Relaxed point defects in Pt (Fm-3m)

Each is one defect in a periodic cell, named by the atoms that it adds and removes. Nearby atoms may have rearranged, and its site needn't be the most stable one. Unless it was free, the lattice is the bulk crystal's, which may come from another functional.

One Pt vacancy (Pt47), relaxed in r2SCAN:
47
Lattice="-3.94 7.8801 3.94 7.8801 -3.94 3.94 1.97 7.8801 -5.9101" pbc="T T T"
Pt 1.974 5.965 -3.995
Pt 5.9 3.954 -1.989
Pt 0.019 5.938 -1.996
Pt 3.921 5.934 -1.994
Pt 1.986 7.898 -1.966
Pt 0.018 9.829 -1.982
Pt 1.966 11.812 -1.959
Pt -0.052 13.83 -1.961
Pt 1.949 3.919 -1.95
Pt 7.942 3.95 -0.067
Pt 1.908 1.911 0.004
Pt 5.936 1.991 -0.024
Pt 3.941 3.949 -0.008
Pt -0.014 3.957 0.006
Pt 1.968 5.917 0.001
Pt 5.935 5.901 -0.033
Pt 0.001 7.878 0.006
Pt 3.963 7.898 0.02
Pt 1.981 9.867 0.03
Pt -0.034 11.821 -0.005
Pt 5.911 9.892 0.05
Pt 3.99 11.815 0.052
Pt 1.921 0.005 1.918
Pt -0.001 1.928 1.92
Pt 3.929 1.953 1.94
Pt 1.947 3.923 1.95
Pt 3.94 -1.97 1.97
Pt 5.944 0 1.975
Pt -1.97 3.94 1.97
Pt 5.909 3.942 1.964
Pt -0.025 5.919 2.003
Pt 3.943 5.903 1.969
Pt -2.032 7.87 2.037
Pt 1.969 7.871 1.978
Pt 5.924 7.863 1.964
Pt -0.026 9.829 1.995
Pt 4.002 9.909 1.966
Pt 5.962 -2.009 3.931
Pt 3.944 0.008 3.929
Pt 1.97 1.97 3.94
Pt 3.924 3.922 3.936
Pt 3.961 7.902 3.92
Pt 5.892 1.991 3.952
Pt 1.989 5.886 3.964
Pt 5.891 5.882 3.966
Pt 0.01 7.866 3.959
Pt 3.936 5.855 5.965
